Relaxed crystal structures

ZnCN2 (I-42d), relaxed in HSE06:
{"group": "I-42d", "cell": {"a": 4.258, "c": 6.696}, "sites": [["Zn", "4a", 0, 0, 0], ["C", "4b", 0, 0, 0.5], ["N", "8d", 0.3487, 0.25, 0.125]]}

ZnSiN2 (P-42c), relaxed in HSE06:
{"group": "P-42c", "cell": {"a": 4.419, "c": 8.36}, "sites": [["Zn", "2e", 0, 0, 0], ["Zn", "2d", 0, 0.5, 0.25], ["Si", "2f", 0.5, 0.5, 0], ["Si", "2b", 0.5, 0, 0.25], ["N", "8n", 0.3004, 0.2441, 0.1233]]}
